Relaxed structures from a DFT study of a free-standing (112) film of 8 cation layers cut from tetragonal (P42/nmc) ZrO2; indexed on a 3.6 × 3.6 × 5.2 Å cell, with 3 HF taken up on each face per 37 Å² cell

They can include metastable forms, forms that only their symmetry keeps from distorting, and reference structures, such as a clean host or a free molecule. Many lattices were held, and may come from another functional. Learned potentials proposed many of the starting structures, and made any amorphous part.

A film (6 F, 6 H, 32 O and 16 Zr atoms), relaxed in r2SCAN+rVV10:
60
Lattice="5.0837 0 0 0 7.2749 0 0 0 31.6" pbc="T T F"
H 3.407 0.688 7.012
O 2.588 0.966 7.435
H 2.547 1.965 7.382
F 2.435 3.53 7.584
H 4.345 5.812 8.673
O 3.383 5.871 8.78
F 0.374 1.072 9.085
F 0.242 3.484 9.089
Zr 2.246 4.143 9.485
Zr 2.298 0.286 9.567
O 1.071 5.884 9.698
O 2.964 2.229 9.847
Zr 4.798 2.23 10.868
O 3.672 0.085 11.075
O 3.631 4.362 11.171
O 1.145 0.67 11.43
O 1.103 3.765 11.362
Zr 0.022 5.843 11.465
O 3.977 2.143 12.736
O 1.464 5.801 12.879
Zr 2.584 4.034 13.049
Zr 2.558 0.479 13.055
O 3.946 6.049 13.271
O 1.588 2.328 13.52
O 1.274 0.237 14.728
O 3.875 3.914 14.702
Zr 0.048 2.29 14.861
O 3.801 0.681 15.002
O 1.323 4.308 15.034
Zr 0.026 5.895 14.982
Zr 2.521 0.535 16.619
O 1.223 2.121 16.568
O 3.828 5.75 16.599
Zr 2.499 4.14 16.741
O 3.756 2.516 16.899
O 1.272 6.194 16.873
O 0.959 4.103 18.081
O 3.684 0.382 18.33
Zr 5.072 5.951 18.546
Zr 5.047 2.396 18.552
O 1.081 0.628 18.724
O 3.654 4.286 18.864
Zr 2.525 0.587 20.136
O 1.443 2.665 20.238
O 1.401 5.759 20.171
O 3.999 2.068 20.43
O 3.958 6.344 20.526
Zr 2.832 4.199 20.733
O 4.666 4.2 21.754
O 1.476 0.545 21.904
Zr 0.249 6.143 22.033
Zr 0.3 2.286 22.117
F 2.304 2.947 22.511
F 2.173 5.359 22.515
O 4.247 0.558 22.82
H 3.285 0.617 22.928
F 0.109 2.899 24.017
H 5.081 4.465 24.219
O 5.041 5.463 24.165
H 4.223 5.743 24.588

A film (6 F, 6 H, 32 O and 16 Zr atoms), relaxed in r2SCAN+rVV10:
60
Lattice="5.0837 0 0 0 7.2749 0 0 0 32.2" pbc="T T F"
H 2.173 0.633 7
H 2.537 2.016 7.698
O 2.626 1.019 7.754
F 2.405 3.562 7.866
H 4.298 5.836 8.905
O 3.348 5.868 9.085
F 0.358 1.07 9.404
F 0.23 3.486 9.386
Zr 2.227 4.147 9.787
Zr 2.287 0.295 9.869
O 1.057 5.89 10.001
O 2.959 2.232 10.119
Zr 4.785 2.232 11.167
O 3.663 0.094 11.377
O 3.618 4.36 11.471
O 1.14 0.677 11.732
O 1.094 3.762 11.658
Zr 0.003 5.846 11.759
O 3.959 2.147 13.034
O 1.442 5.801 13.179
Zr 2.546 0.482 13.355
Zr 2.568 4.036 13.35
O 3.926 6.047 13.57
O 1.572 2.331 13.82
O 1.267 0.239 15.029
O 3.86 3.913 15.003
Zr 0.038 2.291 15.167
O 3.795 0.682 15.303
O 1.312 4.31 15.333
Zr 0.02 5.901 15.275
Zr 2.521 0.533 16.927
O 1.227 2.123 16.865
O 3.83 5.751 16.898
Zr 2.503 4.142 17.03
O 3.763 2.519 17.198
O 1.274 6.194 17.17
O 0.972 4.102 18.379
O 3.702 0.386 18.629
Zr 5.058 2.398 18.848
Zr 5.08 5.949 18.844
O 1.103 0.633 19.02
O 3.669 4.286 19.167
Zr 2.54 0.589 20.44
O 1.45 2.671 20.541
O 1.403 5.756 20.467
O 4.01 2.073 20.728
O 3.964 6.34 20.822
Zr 2.842 4.201 21.033
O 4.668 4.201 22.08
O 1.487 0.543 22.198
Zr 0.257 6.138 22.329
Zr 0.316 2.286 22.411
F 2.313 2.948 22.812
F 2.186 5.364 22.795
O 4.28 0.565 23.114
H 3.33 0.596 23.294
F 0.14 2.87 24.332
O 5.003 5.412 24.445
H 0.008 4.416 24.501
H 0.372 5.799 25.2

A film (6 F, 6 H, 32 O and 16 Zr atoms), relaxed in r2SCAN+rVV10:
60
Lattice="5.0837 0 0 0 7.2749 0 0 0 32.1" pbc="T T F"
H 3.056 0.133 6.98
H 2.491 6.088 7.645
O 2.492 7.084 7.689
F 2.501 4.484 7.797
H 4.905 5.153 8.528
F 1.683 2.14 9.064
O 4.767 4.656 9.34
F 4.756 7.118 9.284
Zr 2.777 3.924 9.728
Zr 2.816 0.508 9.851
O 3.933 2.234 10.021
O 2.097 5.88 10.057
Zr 0.27 5.84 11.115
O 1.443 3.706 11.315
O 1.435 0.729 11.435
O 3.957 0.102 11.605
Zr 5.071 2.253 11.697
O 3.953 4.316 11.676
O 1.117 5.761 12.983
O 3.643 2.158 13.127
Zr 2.503 0.407 13.33
Zr 2.533 4.116 13.289
O 1.157 2.416 13.527
O 3.5 5.971 13.774
O 1.19 0.275 14.948
O 3.811 3.876 14.974
Zr 5.038 5.912 15.104
Zr 5.058 2.263 15.225
O 3.74 0.683 15.28
O 1.285 4.317 15.26
O 1.256 2.116 16.842
O 3.885 5.75 16.82
Zr 2.566 4.172 16.877
Zr 2.586 0.522 16.996
O 3.813 2.557 17.128
O 1.353 6.158 17.157
O 4.124 0.462 18.327
O 1.383 4.016 18.574
Zr 0.007 2.316 18.812
Zr 0.038 6.026 18.773
O 3.98 4.275 18.974
O 1.423 0.673 19.12
O 3.672 2.117 20.426
Zr 2.552 4.179 20.404
O 3.668 6.333 20.497
O 1.106 5.704 20.668
O 1.097 2.726 20.787
Zr 2.27 0.595 20.988
O 0.444 0.553 22.048
O 3.691 4.2 22.08
Zr 4.808 5.926 22.252
Zr 4.846 2.509 22.376
O 2.855 1.779 22.763
F 2.868 6.592 22.82
F 0.858 4.293 23.038
H 2.719 1.281 23.575
F 0.035 1.951 24.308
O 0.046 6.624 24.415
H 0.046 0.345 24.458
H 4.56 6.301 25.12

A film (6 F, 6 H, 32 O and 16 Zr atoms), relaxed in r2SCAN+rVV10:
60
Lattice="5.0837 0 0 0 7.2749 0 0 0 31" pbc="T T F"
H 1.605 6.197 7.021
F 2.127 4.397 7.327
O 1.356 7.111 7.259
H 0.372 7.112 7.355
F 3.916 0.127 7.621
H 0.642 2.181 7.987
O 1.22 2.149 8.76
F 4.434 5.001 8.902
Zr 2.589 0.467 9.065
Zr 2.58 3.998 9.197
O 3.684 2.291 9.329
O 1.843 5.908 9.64
O 4.158 0.091 10.438
Zr 5.054 2.133 10.831
O 1.316 3.732 10.834
Zr 0.15 5.724 10.885
O 1.567 0.791 11.022
O 3.873 4.154 11.143
O 4 1.912 12.55
O 1.365 5.75 12.549
Zr 2.548 0.432 12.811
Zr 2.58 4.081 12.756
O 3.9 6.104 12.877
O 1.471 2.392 13.091
O 1.274 0.255 14.41
O 3.864 3.904 14.358
Zr 0.048 2.275 14.561
Zr 5.07 5.917 14.574
O 3.813 0.662 14.792
O 1.296 4.324 14.755
O 1.24 2.107 16.245
O 3.812 5.772 16.207
Zr 2.555 0.519 16.424
Zr 2.492 4.162 16.438
O 3.756 2.53 16.642
O 1.269 6.179 16.588
O 1.067 4.041 17.905
O 3.723 0.329 18.122
Zr 5.044 2.351 18.242
Zr 5.076 6.001 18.186
O 1.174 0.682 18.45
O 3.621 4.525 18.449
O 3.75 2.28 19.855
O 0.97 5.639 19.977
Zr 2.39 0.709 20.114
O 1.223 2.701 20.163
Zr 2.569 4.3 20.169
O 3.463 6.341 20.564
O 0.697 0.524 21.357
O 3.939 4.141 21.671
Zr 5.043 2.433 21.801
Zr 5.035 5.964 21.933
F 3.188 1.432 22.096
O 1.32 4.281 22.238
H 1.897 4.248 23.011
F 3.708 6.306 23.377
H 2.169 6.592 23.644
F 0.412 2.034 23.671
O 1.184 6.592 23.739
H 0.935 0.23 23.979

A film (6 F, 6 H, 32 O and 16 Zr atoms), relaxed in r2SCAN+rVV10:
60
Lattice="5.0837 0 0 0 7.2749 0 0 0 30.8" pbc="T T F"
H 3.642 2.52 7.015
F 3.026 0.771 7.311
O 3.904 3.42 7.29
H 4.894 3.419 7.362
F 1.353 3.615 7.449
H 4.502 5.837 7.919
O 3.927 5.779 8.692
F 0.667 1.233 8.827
Zr 2.553 4.045 8.98
O 1.447 5.867 9.134
Zr 2.577 0.287 9.161
O 3.223 2.222 9.685
O 0.772 3.676 10.124
Zr 0.089 5.687 10.66
Zr 5.066 1.966 10.787
O 3.843 0.058 10.863
O 1.291 0.325 11.038
O 3.363 4.581 10.956
O 3.854 2.229 12.449
O 0.823 5.175 12.47
O 1.308 2.419 12.613
Zr 2.577 0.54 12.69
Zr 2.616 4.075 12.796
O 3.345 6.031 13.309
O 0.791 0.244 13.825
Zr 0.067 2.209 14.328
Zr 0.061 5.731 14.446
O 3.87 3.882 14.529
O 3.323 1.12 14.654
O 1.333 4.047 14.695
O 0.782 1.675 16.148
O 3.874 6.022 16.108
O 1.329 6.187 16.274
Zr 2.604 4.339 16.357
Zr 2.61 0.586 16.475
O 3.333 2.55 16.979
O 0.807 4.037 17.496
Zr 0.076 5.994 18.008
Zr 0.037 2.254 18.113
O 3.851 0.374 18.19
O 3.369 4.891 18.333
O 1.314 0.565 18.353
O 3.834 2.466 19.763
O 0.827 5.489 19.846
O 1.304 2.735 19.941
Zr 2.528 0.824 20.016
Zr 2.635 4.38 20.143
O 3.32 6.391 20.679
O 0.686 0.57 21.119
Zr 0.039 2.504 21.642
O 3.994 4.199 21.668
Zr 0.016 6.022 21.824
F 3.216 1.557 21.977
O 1.39 4.29 22.11
H 1.964 4.231 22.884
F 3.899 6.449 23.355
H 2.356 6.648 23.442
F 0.503 2.025 23.491
O 1.366 6.65 23.513
H 1.107 0.276 23.785
